Relaxed structures from a DFT study of Y in place of Zr paired with a vacancy of O at the 180° domain wall on (010) in polar orthorhombic (Pca21) ZrO2

They can include metastable forms and reference structures, such as a clean host or a free molecule. Learned potentials proposed many of the starting structures, and made any amorphous part.

The defect with the wall at one place (O175YZr87, charge +1), relaxed in r2SCAN+rVV10:
263
Lattice="5.0826 5.2714 0 -5.0826 5.2714 0 0.0003 -0.0006 55.8337" pbc="T T T"
O -1.278 1.562 0.076
O -3.819 6.348 0.075
O 1.264 6.348 0.075
O -1.278 6.833 0.076
Zr 0.023 2.653 1.274
Zr -2.519 5.256 1.274
Zr 2.564 5.256 1.274
Zr 0.023 7.924 1.274
O 1.286 1.631 2.54
O -1.266 3.674 2.542
O -3.807 4.234 2.543
O 1.276 4.234 2.543
O -1.255 6.276 2.54
O 3.828 6.276 2.54
O 1.286 6.903 2.54
O -1.266 8.945 2.542
Zr -2.549 2.655 3.821
Zr 2.533 2.655 3.821
Zr -0.008 5.251 3.821
Zr -0.009 10.522 3.821
O -1.247 1.558 5.009
O -3.788 6.346 5.008
O 1.294 6.346 5.008
O -1.247 6.829 5.009
O 1.374 3.749 5.157
O -1.167 4.155 5.156
O 3.916 4.155 5.156
O 1.374 9.021 5.157
Zr 0.08 2.524 6.293
Zr -2.462 5.38 6.293
Zr 2.62 5.38 6.293
Zr 0.079 7.795 6.293
O 1.814 1.885 7.327
O -0.727 6.017 7.327
O 4.356 6.017 7.327
O 1.814 7.156 7.327
O -0.774 3.394 7.918
O -3.315 4.508 7.919
O 1.767 4.508 7.919
O -0.774 8.665 7.919
Zr -2.523 2.779 8.97
Zr 2.56 2.779 8.97
Zr 0.018 5.123 8.97
Zr 0.018 10.394 8.97
O -1.239 1.431 9.985
O -3.78 6.471 9.985
O 1.303 6.471 9.985
O -1.239 6.702 9.985
O 1.309 3.84 10.339
O -1.233 4.061 10.339
O 3.85 4.061 10.339
O 1.309 9.112 10.339
Zr 0.028 2.478 11.336
Zr -2.514 5.423 11.337
Zr 2.569 5.423 11.337
Zr 0.028 7.749 11.336
O 1.845 1.922 12.353
O -0.696 5.979 12.353
O 4.386 5.979 12.353
O 1.845 7.193 12.353
O -0.689 3.338 13.039
O -3.23 4.562 13.039
O 1.853 4.562 13.039
O -0.689 8.61 13.039
Zr -2.51 2.788 14.029
Zr 2.572 2.788 14.029
Zr 0.031 5.112 14.029
Zr 0.031 10.383 14.029
O -1.24 1.423 15.053
O -3.781 6.477 15.053
O 1.301 6.477 15.053
O -1.24 6.694 15.053
O 1.314 3.831 15.407
O -1.227 4.068 15.407
O 3.855 4.068 15.407
O 1.314 9.103 15.407
Zr 0.019 2.486 16.395
Zr -2.522 5.413 16.396
Zr 2.56 5.413 16.396
Zr 0.019 7.757 16.395
O 1.756 1.862 17.477
O -0.785 6.036 17.477
O 4.297 6.036 17.477
O 1.756 7.134 17.477
O -0.715 3.378 18.063
O -3.256 4.52 18.064
O 1.827 4.52 18.063
O -0.715 8.65 18.063
Zr -2.453 2.744 19.071
Zr 2.63 2.744 19.071
Zr 0.088 5.154 19.071
Zr 0.088 10.426 19.071
O -1.181 1.511 20.238
O -3.722 6.386 20.239
O 1.36 6.386 20.238
O -1.181 6.782 20.237
O 1.319 3.709 20.385
O -1.222 4.188 20.386
O 3.861 4.188 20.386
O 1.32 8.98 20.385
Zr 0.007 2.6 21.538
Zr -2.536 5.294 21.539
Zr 2.547 5.295 21.538
Zr 0.007 7.871 21.538
O 1.273 1.59 22.848
O -1.268 6.303 22.846
O 3.814 6.302 22.848
O 1.273 6.861 22.847
O -1.195 3.631 22.866
O -3.736 4.262 22.867
O 1.346 4.262 22.865
O -1.194 8.902 22.867
Zr -2.508 2.623 24.086
Zr -5.052 5.267 24.086
Zr 0.032 5.267 24.085
Zr -2.508 7.896 24.084
O 1.273 3.693 25.317
O -1.269 4.194 25.319
O 3.815 4.195 25.322
O 1.271 8.964 25.32
O -1.409 1.525 25.473
O -3.951 6.362 25.476
O 1.132 6.364 25.474
O -1.408 6.796 25.471
Zr -0.079 2.733 26.567
Zr -2.621 5.154 26.565
Zr 2.459 5.156 26.568
Zr -0.082 8.002 26.566
O -1.799 3.385 27.648
O 0.737 4.504 27.641
O -1.799 8.66 27.648
O -4.331 4.491 27.656
O 0.744 1.863 28.224
O -1.796 6.022 28.218
O 3.282 6.025 28.227
O 0.741 7.135 28.228
Zr -0.054 0.128 29.239
Zr -0.057 5.401 29.243
Zr -2.594 7.756 29.241
Zr 2.476 7.765 29.24
O 1.213 3.823 30.294
O -1.337 4.071 30.309
O 3.76 4.071 30.306
O 1.201 9.085 30.337
O -1.37 1.435 30.638
O -3.91 6.441 30.647
O -1.363 6.71 30.633
O 1.169 6.454 30.657
Zr -0.077 2.77 31.606
Zr -2.61 5.105 31.637
Zr 2.484 5.122 31.609
Zr -0.075 8.034 31.633
O -1.834 3.357 32.713
O 3.243 3.386 32.675
O 0.73 4.507 32.677
O 0.752 9.75 32.802
O 0.645 1.884 33.294
O -1.847 6.009 33.283
O 3.165 6.014 33.347
O 0.644 7.195 33.371
Zr 2.395 2.489 34.26
Zr -0.068 5.379 34.272
Zr 4.927 5.415 34.332
Zr 2.405 7.784 34.355
O -1.381 4.106 35.339
O 1.145 3.757 35.397
O 3.695 4.037 35.373
O -3.928 6.386 35.649
O -1.41 6.695 35.617
O -1.389 1.489 35.692
O 1.143 6.379 35.694
O 1.167 9.073 35.781
Zr 2.482 5.133 36.733
Zr -2.497 5.218 36.65
Zr -0.191 7.854 36.749
Zr -0.095 2.764 36.775
O -1.824 3.563 37.814
O 0.799 4.485 37.804
O -1.52 8.902 37.926
O 0.961 1.71 38.187
O -1.581 6.21 38.213
O 3.269 6.21 38.267
O 0.801 7.308 38.393
Y -0.124 0.145 39.477
Zr 0.007 5.448 39.462
Zr -2.545 7.772 39.484
Zr 2.543 7.792 39.481
O 1.195 3.847 40.401
O -1.31 4.118 40.433
O 1.235 9.112 40.432
O 3.687 4.016 40.551
O -1.314 1.441 40.823
O 1.25 6.487 40.785
O -3.789 6.579 40.823
O -1.278 6.695 40.751
Zr -0.024 2.801 41.841
Zr -2.586 5.135 41.831
Zr -0.037 8.078 41.842
Zr 2.486 5.111 41.876
O -1.873 3.344 42.799
O -4.415 4.589 42.791
O 0.672 4.572 42.808
O -1.853 8.608 42.866
O 0.684 1.935 43.522
O -1.838 5.989 43.496
O 3.238 5.985 43.519
O 0.706 7.194 43.497
Zr -0.023 0.162 44.541
Zr -0.024 5.441 44.544
Zr 2.526 7.759 44.531
Zr -2.566 7.75 44.555
O 1.231 3.863 45.502
O -1.309 4.06 45.499
O 3.776 4.062 45.517
O 1.232 9.13 45.492
O -1.292 1.421 45.882
O -3.837 6.492 45.891
O 1.249 6.503 45.881
O -1.29 6.685 45.883
Zr -0.024 2.8 46.896
Zr -2.564 5.111 46.898
Zr 2.516 5.118 46.897
Zr -0.021 8.075 46.896
O -1.859 3.336 47.87
O -4.396 4.572 47.874
O 0.681 4.576 47.872
O -1.859 8.609 47.874
O 0.689 1.933 48.574
O -1.851 5.979 48.573
O 3.234 5.98 48.574
O 0.692 7.204 48.572
Zr -0.023 0.159 49.592
Zr -0.023 5.431 49.591
Zr -2.565 7.754 49.591
Zr 2.518 7.753 49.592
O 1.235 3.847 50.577
O -1.306 4.064 50.576
O 3.777 4.065 50.577
O 1.235 9.118 50.577
O -1.294 1.433 50.935
O -3.836 6.478 50.935
O 1.248 6.479 50.934
O -1.294 6.705 50.934
Zr -0.012 2.784 51.957
Zr -2.554 5.127 51.957
Zr 2.529 5.127 51.957
Zr -0.013 8.056 51.957
O -1.767 3.394 52.996
O -4.308 4.516 52.997
O 0.774 4.517 52.996
O -1.767 8.666 52.997
O 0.736 1.89 53.593
O -1.805 6.021 53.592
O 3.277 6.02 53.593
O 0.736 7.161 53.593
Zr -0.069 0.111 54.635
Zr -0.069 5.383 54.635
Zr -2.61 7.798 54.635
Zr 2.473 7.799 54.635
O 1.17 3.75 55.76
O -1.371 4.159 55.759
O 3.711 4.159 55.76
O 1.17 9.021 55.76

The defect with the wall at one place (O175YZr87, charge +1), relaxed in r2SCAN+rVV10:
263
Lattice="5.0826 5.2714 0 -5.0826 5.2714 0 0.0003 -0.0006 55.8337" pbc="T T T"
O -1.376 1.575 0.064
O -3.919 6.368 0.068
O 1.164 6.368 0.069
O -1.376 6.846 0.064
Zr -0.074 2.686 1.225
Zr -2.606 5.265 1.226
Zr 2.476 5.266 1.226
Zr -0.074 7.958 1.226
O 1.136 1.663 2.547
O -1.343 3.702 2.529
O -3.885 4.265 2.53
O 1.198 4.265 2.529
O -1.403 6.304 2.542
O 3.679 6.304 2.543
O 1.137 6.935 2.547
O -1.342 8.974 2.531
Zr 2.432 2.681 3.773
Zr -0.1 5.299 3.773
Zr 4.981 5.298 3.775
Zr 2.433 7.953 3.773
O -1.351 1.606 4.998
O -3.893 6.384 5.002
O 1.188 6.385 5.002
O -1.352 6.877 4.998
O 1.317 3.784 5.149
O -1.224 4.208 5.153
O 3.86 4.207 5.157
O 1.318 9.056 5.151
Zr -0.006 2.573 6.252
Zr -2.544 5.423 6.251
Zr 2.538 5.424 6.253
Zr -0.006 7.844 6.252
O 1.723 1.929 7.32
O -0.821 6.074 7.32
O 4.265 6.071 7.321
O 1.725 7.203 7.319
O -0.835 3.441 7.908
O -3.377 4.563 7.912
O 1.709 4.566 7.911
O -0.83 8.707 7.916
Zr -2.591 2.836 8.928
Zr 2.496 2.824 8.93
Zr -0.048 5.18 8.93
Zr -0.045 10.447 8.93
O -1.313 1.485 9.976
O -3.853 6.514 9.978
O 1.225 6.534 9.978
O -1.318 6.755 9.986
O 1.255 3.891 10.322
O -1.289 4.124 10.319
O 3.799 4.121 10.336
O 1.259 9.163 10.348
Zr -0.036 2.537 11.29
Zr -2.581 5.468 11.316
Zr 2.508 5.49 11.282
Zr -0.039 7.811 11.313
O 1.769 1.965 12.338
O -0.774 6.042 12.339
O 4.304 6.043 12.363
O 1.772 7.239 12.367
O -0.768 3.39 12.987
O 1.797 4.608 12.993
O -3.288 4.623 13.09
O -0.717 8.666 13.052
Zr -2.562 2.852 14.02
Zr 2.503 2.869 13.976
Zr 0.015 5.156 13.955
Zr -0.035 10.475 14.015
O 1.251 1.305 15.044
O -1.314 6.749 15.02
O -1.282 1.523 15.096
O 1.246 6.536 15.056
O -1.247 4.148 15.303
O 1.242 3.848 15.357
O 3.774 4.186 15.367
O -3.79 3.941 15.579
Zr -2.472 5.524 16.25
Zr -0.058 2.553 16.448
Zr 2.452 5.467 16.423
Zr -0.081 7.814 16.401
O -0.933 6.145 17.472
O 3.916 6.305 17.601
O -3.604 6.766 17.625
O 1.51 7.197 17.555
O -1.202 3.642 17.868
O 1.516 4.312 17.902
O -0.955 8.774 17.933
Zr -2.401 2.526 19.134
Zr 2.573 2.716 19.14
Zr -0.02 5.111 19.096
Y 0.008 10.464 19.102
O 1.382 6.299 20.134
O -1.139 6.69 20.089
O -3.641 6.428 20.233
O 1.373 8.985 20.196
O -1.164 1.419 20.26
O 1.308 3.757 20.405
O -1.187 4.012 20.433
O -1.258 9.228 20.516
Zr -2.417 5.366 21.522
Zr 0.104 7.735 21.484
Zr 0.131 2.444 21.586
Zr 2.616 5.329 21.551
O 4.409 5.936 22.543
O -0.645 5.954 22.479
O 1.883 7.151 22.478
O -3.192 7.129 22.565
O -3.275 4.463 23.098
O -0.718 3.336 23.173
O 1.808 4.469 23.165
O -0.688 8.57 23.169
Zr -2.5 2.73 24.206
Zr 2.603 2.74 24.244
Zr 0.039 5.074 24.224
Zr 0.051 10.329 24.218
O -1.205 1.381 25.19
O -3.741 6.422 25.195
O 1.342 6.43 25.178
O -1.197 6.644 25.191
O 1.327 9.067 25.54
O 1.315 3.81 25.562
O -1.228 4.009 25.553
O 3.864 4.009 25.565
Zr 0.046 2.429 26.581
Zr -2.491 5.379 26.586
Zr 2.591 5.386 26.583
Zr 0.056 7.703 26.587
O -0.662 5.929 27.557
O 4.415 5.929 27.561
O -3.205 7.16 27.557
O 1.877 7.16 27.555
O -0.685 3.302 28.247
O -3.23 4.513 28.247
O 1.862 4.52 28.253
O -0.68 8.57 28.251
Zr -2.504 2.747 29.279
Zr 2.577 2.747 29.276
Zr 0.038 5.072 29.278
Zr 0.035 10.344 29.279
O -1.221 1.387 30.261
O -3.763 6.436 30.259
O 1.32 6.437 30.259
O -1.221 6.657 30.259
O 1.303 3.797 30.616
O -1.238 4.026 30.613
O 3.845 4.026 30.616
O 1.305 9.069 30.615
Zr 0.022 2.45 31.646
Zr -2.519 5.376 31.644
Zr 2.563 5.376 31.644
Zr 0.021 7.722 31.645
O -0.766 5.988 32.678
O 4.316 5.988 32.679
O -3.307 7.111 32.678
O 1.775 7.111 32.678
O -0.738 3.345 33.274
O -3.28 4.484 33.273
O 1.803 4.484 33.273
O -0.737 8.616 33.275
Zr -2.476 2.71 34.322
Zr 2.607 2.71 34.323
Zr 0.069 5.126 34.323
Zr 0.069 10.397 34.323
O -1.168 1.491 35.443
O -3.709 6.35 35.438
O 1.374 6.35 35.438
O -1.168 6.762 35.443
O 1.27 3.676 35.594
O -1.273 4.165 35.59
O 3.81 4.165 35.59
O 1.27 8.948 35.594
Zr -0.038 2.595 36.798
Zr -2.571 5.257 36.797
Zr 2.511 5.257 36.797
Zr -0.038 7.867 36.798
O 1.254 1.575 38.058
O -1.31 3.619 38.052
O -3.851 4.246 38.056
O 1.232 4.246 38.056
O -1.288 6.29 38.059
O 3.794 6.29 38.059
O 1.254 6.846 38.058
O -1.31 8.89 38.052
Zr -0.007 5.277 39.343
Zr 5.075 5.277 39.343
Zr -2.557 7.872 39.344
Zr 2.526 7.872 39.344
O 1.223 3.702 40.526
O -1.32 4.186 40.522
O 3.763 4.186 40.522
O 1.223 8.974 40.526
O -1.393 1.511 40.674
O -3.934 6.379 40.67
O 1.149 6.379 40.67
O -1.393 6.782 40.674
Zr -0.106 2.741 41.814
Zr -2.643 5.154 41.814
Zr 2.44 5.154 41.814
Zr -0.106 8.012 41.814
O -1.841 3.38 42.844
O 3.242 3.38 42.844
O 0.699 4.521 42.843
O 0.7 9.793 42.843
O 0.748 1.871 43.435
O -1.794 6.031 43.435
O 3.289 6.031 43.435
O 0.748 7.143 43.435
Zr -0.048 0.144 44.49
Zr -0.048 5.415 44.49
Zr -2.59 7.76 44.492
Zr 2.493 7.76 44.492
O 1.205 3.837 45.501
O -1.337 4.07 45.501
O 3.746 4.07 45.501
O 1.205 9.109 45.501
O -1.34 1.428 45.856
O -3.881 6.48 45.855
O 1.201 6.48 45.855
O -1.34 6.7 45.856
Zr -0.063 2.793 46.856
Zr -2.604 5.118 46.858
Zr 2.479 5.118 46.858
Zr -0.063 8.065 46.856
O -1.883 3.348 47.869
O 3.2 3.348 47.869
O 0.658 4.566 47.869
O 0.658 9.837 47.869
O 0.65 1.933 48.555
O -1.892 5.983 48.555
O 3.191 5.983 48.555
O 0.65 7.204 48.555
Zr -0.073 0.161 49.549
Zr -0.073 5.432 49.549
Zr -2.615 7.757 49.55
Zr 2.468 7.757 49.55
O 1.194 3.851 50.568
O -1.347 4.07 50.568
O 3.735 4.07 50.568
O 1.194 9.123 50.568
O -1.358 1.442 50.922
O -3.9 6.479 50.923
O 1.183 6.479 50.923
O -1.358 6.714 50.922
Zr -0.068 2.791 51.914
Zr -2.608 5.133 51.917
Zr 2.474 5.133 51.917
Zr -0.068 8.063 51.914
O -1.81 3.412 52.992
O 3.273 3.412 52.992
O -4.351 4.513 52.992
O 0.731 4.514 52.992
O 0.661 1.898 53.579
O -1.882 6.029 53.58
O 3.201 6.029 53.58
O 0.661 7.169 53.579
Zr 2.394 2.539 54.591
Zr -0.143 5.396 54.591
Zr 4.94 5.396 54.591
Zr 2.394 7.81 54.591
O 1.117 3.771 55.751
O -1.424 4.17 55.755
O 3.659 4.169 55.756
O 1.117 9.042 55.752

The defect with the wall at one place (O175YZr87, charge +1), relaxed in r2SCAN+rVV10:
263
Lattice="5.0826 5.2714 0 -5.0826 5.2714 0 0.0003 -0.0006 55.8337" pbc="T T T"
O -1.256 1.551 0.056
O -3.797 6.342 0.057
O 1.285 6.342 0.057
O -1.256 6.823 0.056
Zr 0.041 2.653 1.242
Zr -2.499 5.242 1.242
Zr 2.583 5.242 1.242
Zr 0.041 7.924 1.242
O 1.275 1.627 2.532
O -1.247 3.664 2.526
O -3.789 4.232 2.526
O 1.294 4.232 2.526
O -1.266 6.269 2.532
O 3.817 6.269 2.532
O 1.275 6.899 2.532
O -1.247 8.936 2.526
Zr -2.543 2.648 3.794
Zr 2.539 2.648 3.794
Zr -0.001 5.25 3.794
Zr -0.001 10.521 3.794
O -1.249 1.557 4.999
O -3.791 6.342 5
O 1.292 6.342 5
O -1.249 6.828 4.999
O 1.39 3.742 5.146
O -1.151 4.157 5.146
O 3.931 4.157 5.146
O 1.39 9.014 5.146
Zr 0.082 2.524 6.272
Zr -2.459 5.376 6.272
Zr 2.624 5.376 6.272
Zr 0.082 7.795 6.272
O 1.813 1.883 7.32
O -0.729 6.018 7.32
O 4.354 6.018 7.32
O 1.813 7.154 7.32
O -0.769 3.39 7.913
O -3.31 4.511 7.913
O 1.772 4.511 7.913
O -0.769 8.661 7.913
Zr -2.524 2.779 8.953
Zr 2.559 2.779 8.953
Zr 0.018 5.122 8.953
Zr 0.018 10.393 8.953
O -1.246 1.429 9.982
O -3.787 6.472 9.982
O 1.295 6.472 9.982
O -1.246 6.7 9.982
O 1.31 3.84 10.337
O -1.232 4.062 10.337
O 3.851 4.062 10.337
O 1.31 9.111 10.337
Zr 0.022 2.478 11.324
Zr -2.519 5.423 11.324
Zr 2.564 5.423 11.324
Zr 0.022 7.75 11.324
O 1.843 1.926 12.347
O -0.698 5.976 12.347
O 4.384 5.976 12.348
O 1.843 7.197 12.348
O -0.693 3.333 13.046
O -3.235 4.569 13.046
O 1.849 4.569 13.046
O -0.693 8.604 13.047
Zr -2.529 2.795 14.023
Zr 2.553 2.795 14.022
Zr 0.013 5.107 14.022
Zr 0.012 10.378 14.023
O -1.263 1.411 15.041
O -3.805 6.492 15.039
O 1.277 6.492 15.041
O -1.264 6.682 15.04
O 1.296 3.851 15.421
O -1.245 4.053 15.42
O 3.838 4.051 15.423
O 1.297 9.123 15.422
Zr 0.005 2.476 16.381
Zr -2.537 5.429 16.379
Zr 2.547 5.427 16.383
Zr 0.005 7.746 16.381
O 1.83 1.925 17.413
O -0.716 5.98 17.415
O 4.373 5.978 17.415
O 1.828 7.195 17.416
O -0.695 3.333 18.111
O -3.239 4.571 18.116
O 1.853 4.575 18.117
O -0.688 8.596 18.121
Zr -2.532 2.804 19.078
Zr 2.556 2.786 19.083
Zr 0.012 5.114 19.081
Zr 0.014 10.378 19.079
O -1.269 1.422 20.112
O -3.808 6.474 20.11
O 1.272 6.497 20.126
O -1.273 6.688 20.131
O 1.298 3.841 20.472
O -1.246 4.073 20.469
O 3.843 4.064 20.49
O 1.304 9.11 20.507
Zr -0.005 2.49 21.436
Zr 2.549 5.435 21.423
Zr -2.552 5.411 21.462
Zr -0.004 7.759 21.469
O 1.759 1.879 22.499
O -0.797 6.019 22.527
O 4.308 6.012 22.521
O 1.752 7.134 22.581
O -0.755 3.355 23.114
O 1.834 4.515 23.105
O -3.276 4.543 23.222
O -0.683 8.616 23.188
Zr 2.562 2.764 24.114
Zr 0.119 5.144 24.082
Zr -2.508 2.802 24.182
Zr 0.026 10.465 24.156
O -3.762 6.466 25.23
O -1.224 1.537 25.301
O 1.302 6.453 25.319
O -1.253 6.745 25.29
O 1.277 3.735 25.421
O -1.2 4.207 25.385
O 3.795 4.191 25.439
O 1.323 9.112 25.761
Zr -2.435 5.438 26.482
Zr -0.078 2.679 26.649
Zr 2.532 5.336 26.606
Zr -0.082 7.825 26.603
O 1.326 1.518 27.85
O -1.597 3.737 27.783
O 1.174 4.322 27.822
O -1.22 6.355 27.885
O 3.76 6.439 27.872
O -1.146 8.983 27.917
O 1.236 7.04 27.981
Y 0.024 0.11 29.269
Zr -2.389 2.537 29.278
Zr 0.112 5.386 29.258
Zr -2.427 7.869 29.254
O 1.333 9.045 30.204
O 1.299 3.79 30.301
O -1.191 4.154 30.33
O 3.786 4.081 30.428
O 1.349 6.436 30.547
O -1.167 6.752 30.475
O -1.206 1.46 30.583
O -3.671 6.554 30.608
Zr 0.074 2.767 31.691
Zr 2.568 5.118 31.722
Zr -2.492 5.152 31.663
Zr 0.05 8.058 31.661
O -1.756 3.338 32.647
O -4.284 4.56 32.609
O 0.8 4.528 32.678
O -1.716 8.607 32.719
O 0.835 1.89 33.339
O -1.687 6.002 33.288
O 3.393 5.995 33.325
O 0.854 7.153 33.285
Zr 0.087 0.139 34.372
Zr 0.083 5.424 34.381
Zr -2.459 7.745 34.391
Zr 2.633 7.749 34.36
O 1.33 3.839 35.346
O -1.212 4.055 35.336
O 1.327 9.108 35.322
O 3.873 4.058 35.359
O -1.187 1.407 35.708
O -3.734 6.471 35.722
O 1.35 6.487 35.707
O -1.189 6.677 35.709
Zr 0.071 2.784 36.739
Zr -2.468 5.096 36.74
Zr 2.612 5.104 36.74
Zr 0.074 8.064 36.738
O -1.771 3.316 37.704
O -4.305 4.561 37.708
O 0.77 4.566 37.709
O -1.768 8.591 37.71
O 0.785 1.919 38.416
O -1.755 5.966 38.413
O 3.33 5.967 38.416
O 0.788 7.189 38.413
Zr 0.076 0.149 39.44
Zr 0.075 5.421 39.438
Zr -2.467 7.737 39.438
Zr 2.616 7.736 39.439
O 1.328 3.846 40.402
O -1.214 4.04 40.4
O 3.869 4.041 40.403
O 1.327 9.117 40.402
O -1.199 1.4 40.788
O -3.741 6.486 40.788
O 1.342 6.487 40.787
O -1.2 6.672 40.787
Zr 0.067 2.789 41.795
Zr -2.474 5.097 41.795
Zr 2.608 5.097 41.795
Zr 0.066 8.061 41.795
O -1.779 3.32 42.77
O -4.321 4.567 42.771
O 0.761 4.568 42.77
O -1.779 8.591 42.771
O 0.767 1.924 43.484
O -1.774 5.963 43.483
O 3.308 5.963 43.484
O 0.767 7.196 43.484
Zr 0.061 0.151 44.495
Zr 0.061 5.422 44.495
Zr -2.481 7.737 44.496
Zr 2.602 7.737 44.495
O 1.317 3.847 45.468
O -1.225 4.041 45.468
O 3.858 4.041 45.468
O 1.317 9.119 45.468
O -1.216 1.403 45.852
O -3.758 6.485 45.852
O 1.325 6.485 45.852
O -1.216 6.674 45.852
Zr 0.054 2.789 46.852
Zr -2.487 5.1 46.852
Zr 2.595 5.1 46.852
Zr 0.054 8.06 46.852
O -1.782 3.328 47.843
O -4.324 4.561 47.843
O 0.759 4.561 47.843
O -1.783 8.599 47.843
O 0.753 1.922 48.544
O -1.788 5.967 48.544
O 3.294 5.967 48.544
O 0.753 7.194 48.544
Zr 0.036 0.147 49.55
Zr 0.036 5.418 49.55
Zr -2.506 7.743 49.55
Zr 2.577 7.743 49.55
O 1.295 3.835 50.552
O -1.246 4.054 50.552
O 3.836 4.054 50.552
O 1.295 9.107 50.552
O -1.243 1.424 50.908
O -3.785 6.466 50.908
O 1.298 6.466 50.908
O -1.243 6.695 50.908
Zr 0.039 2.775 51.92
Zr -2.502 5.116 51.92
Zr 2.581 5.115 51.92
Zr 0.039 8.046 51.92
O -1.711 3.388 52.978
O -4.253 4.502 52.978
O 0.83 4.502 52.978
O -1.711 8.66 52.978
O 0.774 1.879 53.569
O -1.768 6.012 53.569
O 3.315 6.012 53.569
O 0.774 7.15 53.569
Zr -0.034 0.101 54.601
Zr -0.034 5.373 54.601
Zr -2.576 7.79 54.601
Zr 2.507 7.79 54.601
O 1.211 3.742 55.744
O -1.33 4.15 55.745
O 3.753 4.15 55.745
O 1.211 9.014 55.744
